Relaxed structures from a DFT study of SiO2 (P3121); α-quartz structure, in shear on (0001) along [-12-10]

They can include metastable forms, forms that only their symmetry keeps from distorting, and reference structures, such as a clean host or a free molecule. Many lattices were held, and may come from another functional.

The crystal (6 O and 3 Si atoms), relaxed in r2SCAN with its shear strain held at 1.4% and its other strains free:
9
Lattice="-2.4829 -4.2564 0 4.9135 0 0 0.0758 -0.0021 5.4113" pbc="T T T"
O 2.768 -2.523 0.638
O 0.316 -1.781 1.178
Si 3.762 -2.003 1.804
O 3.242 -0.601 2.407
O -1.088 -3.093 2.998
Si -0.131 -4.242 3.608
O 1.435 -1.134 4.266
O 0.847 -3.641 4.747
Si 1.382 -2.273 5.411

The crystal (6 O and 3 Si atoms), relaxed in r2SCAN with its shear strain held at 3.5% and its other strains free:
9
Lattice="-2.5254 -4.2635 0 4.9138 0 0 0.1894 -0.0164 5.4103" pbc="T T T"
O 2.761 -2.566 0.643
O 0.316 -1.829 1.189
Si 3.757 -2.031 1.804
O 3.247 -0.609 2.369
O -1.083 -3.091 3.027
Si -0.097 -4.233 3.608
O 1.545 -1.11 4.319
O 0.947 -3.631 4.685
Si 1.495 -2.298 5.408

The crystal (6 O and 3 Si atoms), relaxed in r2SCAN with its shear strain held at 7% and its other strains free:
9
Lattice="-2.5831 -4.2808 0 4.911 0 0 0.3788 -0.0601 5.402" pbc="T T T"
O 2.754 -2.636 0.643
O 0.322 -1.921 1.208
Si 3.753 -2.095 1.802
O 3.257 -0.651 2.322
O -1.067 -3.122 3.056
Si -0.027 -4.239 3.604
O 1.742 -1.076 4.418
O 1.113 -3.611 4.563
Si 1.687 -2.354 5.394

The crystal (6 O and 3 Si atoms), relaxed in r2SCAN with its shear strain held at 10.5% and its other strains free:
9
Lattice="-2.62 -4.2934 0 4.9189 0 0 0.5683 -0.1039 5.3872" pbc="T T T"
O 2.75 -2.702 0.65
O 0.325 -2.006 1.206
Si 3.765 -2.162 1.8
O 3.288 -0.703 2.292
O -1.023 -3.167 3.072
Si 0.077 -4.243 3.596
O 1.287 -3.564 4.427
O 1.977 -1.039 4.524
Si 1.891 -2.401 5.37

The crystal (6 O and 3 Si atoms), relaxed in r2SCAN with its shear strain held at 14% and its other strains free:
9
Lattice="-2.6354 -4.2884 0 4.9433 0 0 0.7577 -0.1246 5.366" pbc="T T T"
O 2.746 -2.757 0.679
O 0.317 -2.065 1.173
Si 3.798 -2.213 1.796
O 3.343 -0.74 2.27
O -0.939 -3.187 3.087
Si 0.223 -4.218 3.581
O 1.476 -3.478 4.29
O 2.257 -0.992 4.616
Si 2.107 -2.416 5.338

The crystal (6 O and 3 Si atoms), relaxed in r2SCAN with its shear strain held at 17.5% and its other strains free:
9
Lattice="-2.5165 -4.2333 0 5.0211 0 0 0.9471 -0.0115 5.3177" pbc="T T T"
O 2.678 -2.819 0.871
O 0.172 -2.06 0.905
Si 3.892 -2.239 1.799
O 3.493 -0.76 2.296
O -0.648 -3.142 3.071
Si 0.619 -4.048 3.545
O 1.883 -3.143 4.023
O 2.778 -0.765 4.789
Si 2.392 -2.248 5.289

The crystal (6 O and 3 Si atoms), relaxed in r2SCAN with its shear strain held at 15.75% and its other strains free:
9
Lattice="-2.5118 -4.2429 0 5.0311 0 0 0.8524 -0.0184 5.3245" pbc="T T T"
O 2.679 -2.819 0.861
O 0.17 -2.051 0.918
Si 3.886 -2.243 1.795
O 3.482 -0.772 2.313
O -0.702 -3.178 3.054
Si 0.561 -4.074 3.549
O 1.806 -3.154 4.041
O 2.683 -0.77 4.79
Si 2.293 -2.247 5.301

The crystal (6 O and 3 Si atoms), relaxed in r2SCAN with its shear strain held at 14.87% and its other strains free:
9
Lattice="-2.6319 -4.2845 0 4.9521 0 0 0.8048 -0.1243 5.3586" pbc="T T T"
O 2.742 -2.771 0.694
O 0.31 -2.076 1.153
Si 3.81 -2.224 1.796
O 3.362 -0.748 2.266
O -0.907 -3.189 3.09
Si 0.272 -4.205 3.575
O 1.533 -3.444 4.25
O 2.34 -0.974 4.64
Si 2.165 -2.413 5.328

The crystal (6 O and 3 Si atoms), relaxed in r2SCAN with its shear strain held at 15.31% and its other strains free:
9
Lattice="-2.5223 -4.2485 0 5.0328 0 0 0.8286 -0.0175 5.3275" pbc="T T T"
O 2.672 -2.816 0.863
O 0.162 -2.049 0.918
Si 3.879 -2.239 1.795
O 3.471 -0.77 2.313
O -0.719 -3.176 3.053
Si 0.535 -4.081 3.551
O 1.783 -3.171 4.053
O 2.65 -0.777 4.785
Si 2.262 -2.25 5.306

The crystal (6 O and 3 Si atoms), relaxed in r2SCAN with its shear strain held at 14.44% and its other strains free:
9
Lattice="-2.6323 -4.2848 0 4.9598 0 0 0.7815 -0.1182 5.3624" pbc="T T T"
O 2.736 -2.773 0.703
O 0.297 -2.069 1.144
Si 3.81 -2.221 1.797
O 3.359 -0.746 2.27
O -0.912 -3.187 3.089
Si 0.263 -4.204 3.577
O 1.522 -3.441 4.253
O 2.328 -0.969 4.644
Si 2.141 -2.405 5.334

The crystal (6 O and 3 Si atoms), relaxed in PBEsol with its shear strain held at 1.4% and its other strains free:
9
Lattice="-2.5051 -4.2859 0 4.9485 0 0 0.0762 -0.002 5.4412" pbc="T T T"
Si 1.311 -2.28 0
O 2.774 -2.547 0.648
O 0.304 -1.795 1.178
Si 3.781 -2.024 1.814
O 3.268 -0.612 2.423
O -1.097 -3.122 3.012
Si -0.129 -4.27 3.628
O 1.45 -1.129 4.3
O 0.86 -3.658 4.763

The crystal (6 O and 3 Si atoms), relaxed in PBEsol with its shear strain held at 3.5% and its other strains free:
9
Lattice="-2.5477 -4.2943 0 4.9479 0 0 0.1905 -0.0188 5.4401" pbc="T T T"
O 2.767 -2.591 0.653
O 0.304 -1.846 1.189
Si 3.775 -2.055 1.814
O 3.27 -0.624 2.385
O -1.094 -3.124 3.041
Si -0.094 -4.264 3.628
O 1.562 -1.104 4.357
O 0.962 -3.647 4.696
Si 1.5 -2.31 5.438

The crystal (6 O and 3 Si atoms), relaxed in PBEsol with its shear strain held at 7% and its other strains free:
9
Lattice="-2.6056 -4.3122 0 4.9449 0 0 0.3809 -0.0681 5.4293" pbc="T T T"
O 2.76 -2.667 0.651
O 0.31 -1.945 1.209
Si 3.769 -2.125 1.812
O 3.276 -0.672 2.337
O -1.082 -3.161 3.069
Si -0.024 -4.273 3.622
O 1.765 -1.066 4.467
O 1.131 -3.623 4.56
Si 1.695 -2.37 5.42

The crystal (6 O and 3 Si atoms), relaxed in PBEsol with its shear strain held at 10.5% and its other strains free:
9
Lattice="-2.6352 -4.3182 0 4.9465 0 0 0.5714 -0.1114 5.4087" pbc="T T T"
O 2.76 -2.728 0.652
O 0.321 -2.026 1.211
Si 3.781 -2.186 1.807
O 3.303 -0.718 2.302
O -1.035 -3.198 3.085
Si 0.081 -4.27 3.61
O 1.302 -3.573 4.424
O 1.999 -1.033 4.564
Si 1.901 -2.416 5.39

The crystal (6 O and 3 Si atoms), relaxed in PBEsol with its shear strain held at 14% and its other strains free:
9
Lattice="-2.6429 -4.3131 0 4.9624 0 0 0.7619 -0.1368 5.3818" pbc="T T T"
O 2.762 -2.78 0.671
O 0.325 -2.087 1.185
Si 3.813 -2.237 1.802
O 3.355 -0.756 2.278
O -0.953 -3.223 3.096
Si 0.225 -4.248 3.592
O 1.486 -3.49 4.286
O 2.272 -0.993 4.649
Si 2.12 -2.436 5.351

The crystal (6 O and 3 Si atoms), relaxed in PBEsol with its shear strain held at 17.5% and its other strains free:
9
Lattice="-2.6315 -4.2924 0 4.9798 0 0 0.9524 -0.1389 5.3467" pbc="T T T"
O 2.763 -2.818 0.703
O 0.325 -2.123 1.138
Si 3.855 -2.267 1.797
O 3.418 -0.774 2.254
O -0.84 -3.218 3.109
Si 0.395 -4.199 3.567
O 1.677 -3.382 4.156
O 2.564 -0.946 4.707
Si 2.346 -2.43 5.303

The crystal (6 O and 3 Si atoms), relaxed in PBEsol with its shear strain held at 21% and its other strains free:
9
Lattice="-2.6731 -4.3055 0 4.8681 0 0 1.1428 -0.2046 5.3045" pbc="T T T"
O 2.808 -2.774 0.581
O 0.464 -2.196 1.261
Si 3.818 -2.265 1.777
O 3.403 -0.753 2.192
O -0.855 -3.215 3.121
Si 0.365 -4.242 3.554
O 1.665 -3.518 4.212
O 2.526 -1.052 4.598
Si 2.495 -2.536 5.227

The crystal (6 O and 3 Si atoms), relaxed in PBEsol with its shear strain held at 19.25% and its other strains free:
9
Lattice="-2.663 -4.3075 0 4.893 0 0 1.0476 -0.1893 5.3278" pbc="T T T"
O 2.797 -2.78 0.605
O 0.427 -2.167 1.242
Si 3.816 -2.262 1.786
O 3.388 -0.759 2.216
O -0.878 -3.221 3.116
Si 0.335 -4.244 3.565
O 1.628 -3.505 4.224
O 2.472 -1.035 4.619
Si 2.403 -2.511 5.266

The crystal (6 O and 3 Si atoms), relaxed in PBEsol with its shear strain held at 18.37% and its other strains free:
9
Lattice="-2.6607 -4.3076 0 4.9089 0 0 0.9997 -0.1775 5.3393" pbc="T T T"
O 2.789 -2.782 0.621
O 0.406 -2.152 1.23
Si 3.818 -2.258 1.79
O 3.385 -0.757 2.227
O -0.888 -3.218 3.115
Si 0.32 -4.241 3.57
O 1.608 -3.499 4.234
O 2.445 -1.024 4.628
Si 2.356 -2.495 5.283

The crystal (6 O and 3 Si atoms), relaxed in PBEsol with its shear strain held at 17.94% and its other strains free:
9
Lattice="-2.6297 -4.2881 0 4.9822 0 0 0.9763 -0.1372 5.3412" pbc="T T T"
O 2.763 -2.822 0.708
O 0.325 -2.126 1.131
Si 3.86 -2.269 1.796
O 3.425 -0.774 2.249
O -0.825 -3.214 3.111
Si 0.417 -4.19 3.564
O 1.701 -3.367 4.14
O 2.602 -0.939 4.712
Si 2.375 -2.426 5.295

The crystal (6 O and 3 Si atoms), relaxed in PBEsol with its shear strain held at 18.81% and its other strains free:
9
Lattice="-2.6581 -4.3072 0 4.8862 0 0 1.0236 -0.1883 5.3332" pbc="T T T"
O 2.799 -2.77 0.598
O 0.433 -2.159 1.251
Si 3.811 -2.255 1.786
O 3.38 -0.753 2.22
O -0.889 -3.218 3.113
Si 0.316 -4.247 3.569
O 1.606 -3.522 4.248
O 2.427 -1.042 4.608
Si 2.375 -2.51 5.273

The crystal (6 O and 3 Si atoms), relaxed in PBEsol with its shear strain held at 20.12% and its other strains free:
9
Lattice="-2.6698 -4.3059 0 4.877 0 0 1.0949 -0.1958 5.3185" pbc="T T T"
O 2.8 -2.774 0.593
O 0.446 -2.179 1.252
Si 3.814 -2.26 1.782
O 3.393 -0.753 2.205
O -0.867 -3.212 3.121
Si 0.346 -4.243 3.562
O 1.644 -3.518 4.225
O 2.488 -1.046 4.604
Si 2.445 -2.524 5.248

The crystal (6 O and 3 Si atoms), relaxed in PBEsol with its shear strain held at 28% and its other strains free:
9
Lattice="-2.8679 -4.3144 0 4.8304 0 0 1.5238 -0.2549 5.0823" pbc="T T T"
O 2.776 -2.795 0.541
O 0.49 -2.369 1.217
Si 3.804 -2.262 1.692
O 3.443 -0.72 2.04
O -0.83 -3.116 3.158
Si 0.4 -4.243 3.461
O 1.775 -3.585 3.981
O 2.739 -1.094 4.446
Si 2.835 -2.663 4.876

The crystal (6 O and 3 Si atoms), relaxed in PBEsol with its shear strain held at 26.25% and its other strains free:
9
Lattice="-2.8102 -4.3074 0 4.824 0 0 1.4285 -0.2429 5.1543" pbc="T T T"
O 2.785 -2.782 0.542
O 0.494 -2.317 1.24
Si 3.798 -2.259 1.721
O 3.423 -0.724 2.082
O -0.834 -3.133 3.155
Si 0.387 -4.238 3.492
O 1.746 -3.579 4.068
O 2.668 -1.089 4.484
Si 2.744 -2.63 4.988

The crystal (6 O and 3 Si atoms), relaxed in PBEsol with its shear strain held at 25.38% and its other strains free:
9
Lattice="-2.7738 -4.3039 0 4.8286 0 0 1.3812 -0.2361 5.1936" pbc="T T T"
O 2.794 -2.777 0.548
O 0.495 -2.29 1.249
Si 3.803 -2.261 1.737
O 3.422 -0.729 2.106
O -0.826 -3.149 3.151
Si 0.395 -4.235 3.509
O 1.742 -3.564 4.107
O 2.649 -1.084 4.511
Si 2.705 -2.61 5.05

The crystal (6 O and 3 Si atoms), relaxed in PBEsol with its shear strain held at 23.76% and its other strains free:
9
Lattice="-2.7243 -4.3028 0 4.8383 0 0 1.293 -0.2237 5.2481" pbc="T T T"
O 2.804 -2.772 0.558
O 0.491 -2.247 1.26
Si 3.81 -2.263 1.757
O 3.416 -0.738 2.145
O -0.828 -3.176 3.141
Si 0.393 -4.236 3.532
O 1.721 -3.547 4.163
O 2.602 -1.074 4.549
Si 2.628 -2.579 5.135

The crystal (6 O and 3 Si atoms), relaxed in PBEsol with its shear strain held at 24.5% and its other strains free:
9
Lattice="-2.7438 -4.3032 0 4.8322 0 0 1.3333 -0.2287 5.226" pbc="T T T"
O 2.801 -2.773 0.553
O 0.495 -2.264 1.258
Si 3.807 -2.261 1.749
O 3.419 -0.733 2.128
O -0.825 -3.164 3.145
Si 0.395 -4.235 3.522
O 1.732 -3.557 4.143
O 2.621 -1.079 4.531
Si 2.663 -2.592 5.1

The crystal (6 O and 3 Si atoms), relaxed in RPBE with its shear strain held at 1.4% and its other strains free:
9
Lattice="-2.5675 -4.4129 0 5.097 0 0 0.0781 -0.0016 5.5767" pbc="T T T"
Si 1.319 -2.282 0
O 2.711 -2.609 0.79
O 0.164 -1.868 1.076
Si 3.861 -2.152 1.859
O 3.428 -0.769 2.608
O -1.035 -3.338 2.966
Si -0.043 -4.396 3.718
O 1.594 -1.037 4.543
O 0.96 -3.62 4.748

The crystal (6 O and 3 Si atoms), relaxed in RPBE with its shear strain held at 3.5% and its other strains free:
9
Lattice="-2.5904 -4.4176 0 5.1024 0 0 0.1953 -0.0127 5.5758" pbc="T T T"
O 2.704 -2.658 0.807
O 0.158 -1.918 1.067
Si 3.866 -2.186 1.86
O 3.445 -0.781 2.575
O -1.015 -3.345 2.994
Si 0.024 -4.382 3.717
O 1.739 -0.996 4.621
O 1.091 -3.584 4.663
Si 1.525 -2.301 5.574

The crystal (6 O and 3 Si atoms), relaxed in RPBE with its shear strain held at 5.25% and its other strains free:
9
Lattice="-2.598 -4.4187 0 5.1164 0 0 0.2929 -0.0152 5.5725" pbc="T T T"
O 2.678 -2.705 0.85
O 0.125 -1.961 1.023
Si 3.874 -2.222 1.86
O 3.477 -0.806 2.565
O -0.974 -3.362 3.003
Si 0.112 -4.361 3.715
O 1.227 -3.518 4.562
O 1.9 -0.937 4.715
Si 1.636 -2.298 5.57

The crystal (6 O and 3 Si atoms), relaxed in RPBE with its shear strain held at 8.75% and its other strains free:
9
Lattice="-2.5526 -4.3985 0 5.1187 0 0 0.4881 0.0042 5.5434" pbc="T T T"
O 2.633 -2.76 0.934
O 0.073 -2.008 0.911
Si 3.902 -2.266 1.855
O 3.563 -0.835 2.556
O -0.833 -3.376 2.998
Si 0.338 -4.289 3.696
O 1.503 -3.359 4.38
O 2.224 -0.821 4.852
Si 1.869 -2.256 5.537

The crystal (6 O and 3 Si atoms), relaxed in RPBE with its shear strain held at 24.5% and its other strains free:
9
Lattice="-2.5224 -4.302 0 5.0266 0 0 1.3668 -0.0072 5.4297" pbc="T T T"
O 2.746 -2.837 0.895
O 0.237 -2.131 0.918
Si 3.997 -2.294 1.867
O 3.662 -0.772 2.348
O -0.404 -3.165 3.159
Si 0.898 -4.088 3.62
O 2.202 -3.175 4.089
O 3.171 -0.782 4.882
Si 2.848 -2.303 5.37

The crystal (6 O and 3 Si atoms), relaxed in RPBE with its shear strain held at 28% and its other strains free:
9
Lattice="-2.7189 -4.3463 0 4.9113 0 0 1.5621 -0.2071 5.3271" pbc="T T T"
O 2.848 -2.79 0.619
O 0.505 -2.329 1.213
Si 3.928 -2.32 1.795
O 3.598 -0.775 2.212
O -0.64 -3.226 3.202
Si 0.646 -4.25 3.582
O 1.966 -3.458 4.145
O 2.975 -1.037 4.679
Si 2.946 -2.582 5.188

The crystal (6 O and 3 Si atoms), relaxed in RPBE with its shear strain held at 26.25% and its other strains free:
9
Lattice="-2.5228 -4.2946 0 5.0134 0 0 1.4644 -0.0188 5.4108" pbc="T T T"
O 2.763 -2.842 0.88
O 0.267 -2.152 0.932
Si 4.005 -2.301 1.868
O 3.672 -0.772 2.329
O -0.361 -3.151 3.174
Si 0.949 -4.078 3.608
O 2.258 -3.16 4.055
O 3.267 -0.79 4.871
Si 2.954 -2.319 5.339

The crystal (6 O and 3 Si atoms), relaxed in RPBE with its shear strain held at 27.12% and its other strains free:
9
Lattice="-2.6934 -4.3467 0 4.9222 0 0 1.513 -0.201 5.3507" pbc="T T T"
O 2.856 -2.789 0.625
O 0.504 -2.309 1.217
Si 3.937 -2.323 1.804
O 3.599 -0.782 2.232
O -0.641 -3.243 3.191
Si 0.645 -4.251 3.592
O 1.961 -3.452 4.166
O 2.944 -1.026 4.701
Si 2.905 -2.564 5.227

The crystal (6 O and 3 Si atoms), relaxed in RPBE with its shear strain held at 25.66% and its other strains free:
9
Lattice="-2.5236 -4.2976 0 5.0178 0 0 1.4315 -0.0174 5.4153" pbc="T T T"
O 2.759 -2.841 0.882
O 0.26 -2.147 0.93
Si 4.002 -2.3 1.866
O 3.668 -0.774 2.334
O -0.379 -3.159 3.168
Si 0.93 -4.083 3.611
O 2.236 -3.166 4.065
O 3.234 -0.789 4.873
Si 2.919 -2.316 5.347

The crystal (6 O and 3 Si atoms), relaxed in RPBE with its shear strain held at 26.25% and its other strains free:
9
Lattice="-2.6743 -4.3467 0 4.9271 0 0 1.4644 -0.1932 5.3786" pbc="T T T"
O 2.853 -2.791 0.636
O 0.492 -2.278 1.217
Si 3.936 -2.322 1.813
O 3.588 -0.787 2.252
O -0.643 -3.254 3.186
Si 0.638 -4.252 3.606
O 1.946 -3.447 4.194
O 2.916 -1.019 4.722
Si 2.861 -2.548 5.268

The crystal (6 O and 3 Si atoms), relaxed in RPBE with its shear strain held at 25.66% and its other strains free:
9
Lattice="-2.6591 -4.3453 0 4.9383 0 0 1.4315 -0.1871 5.3883" pbc="T T T"
O 2.853 -2.793 0.645
O 0.483 -2.267 1.211
Si 3.942 -2.324 1.817
O 3.593 -0.792 2.264
O -0.646 -3.265 3.178
Si 0.64 -4.249 3.609
O 1.941 -3.429 4.195
O 2.91 -1.007 4.737
Si 2.836 -2.535 5.286

The crystal (6 O and 3 Si atoms), relaxed in RPBE with its shear strain held at 25.08% and its other strains free:
9
Lattice="-2.521 -4.3001 0 5.0224 0 0 1.3992 -0.0116 5.4233" pbc="T T T"
O 2.752 -2.84 0.889
O 0.248 -2.138 0.923
Si 4 -2.298 1.867
O 3.665 -0.774 2.342
O -0.389 -3.162 3.162
Si 0.916 -4.086 3.616
O 2.222 -3.169 4.077
O 3.204 -0.784 4.88
Si 2.884 -2.308 5.36

The crystal (6 O and 3 Si atoms), relaxed in RPBE with its shear strain held at 25.08% and its other strains free:
9
Lattice="-2.648 -4.3454 0 4.9442 0 0 1.3992 -0.1812 5.401" pbc="T T T"
O 2.851 -2.794 0.653
O 0.474 -2.253 1.207
Si 3.943 -2.324 1.822
O 3.589 -0.795 2.276
O -0.649 -3.272 3.173
Si 0.635 -4.249 3.615
O 1.932 -3.423 4.205
O 2.893 -1 4.749
Si 2.807 -2.524 5.305

The crystal (6 O and 3 Si atoms), relaxed in RPBE with its shear strain held at 31.5% and its other strains free:
9
Lattice="-2.8752 -4.363 0 4.9088 0 0 1.7573 -0.2458 5.1501" pbc="T T T"
O 2.826 -2.797 0.59
O 0.506 -2.459 1.179
Si 3.92 -2.312 1.719
O 3.624 -0.752 2.098
O -0.67 -3.165 3.223
Si 0.616 -4.275 3.506
O 1.979 -3.53 3.969
O 3.042 -1.077 4.549
Si 3.112 -2.678 4.918

The crystal (6 O and 3 Si atoms), relaxed in RPBE with its shear strain held at 26.69% and its other strains free:
9
Lattice="-2.6844 -4.347 0 4.922 0 0 1.489 -0.1982 5.3666" pbc="T T T"
O 2.853 -2.791 0.63
O 0.497 -2.288 1.218
Si 3.934 -2.322 1.809
O 3.589 -0.784 2.242
O -0.642 -3.248 3.189
Si 0.64 -4.254 3.6
O 1.952 -3.455 4.185
O 2.928 -1.026 4.71
Si 2.883 -2.558 5.25
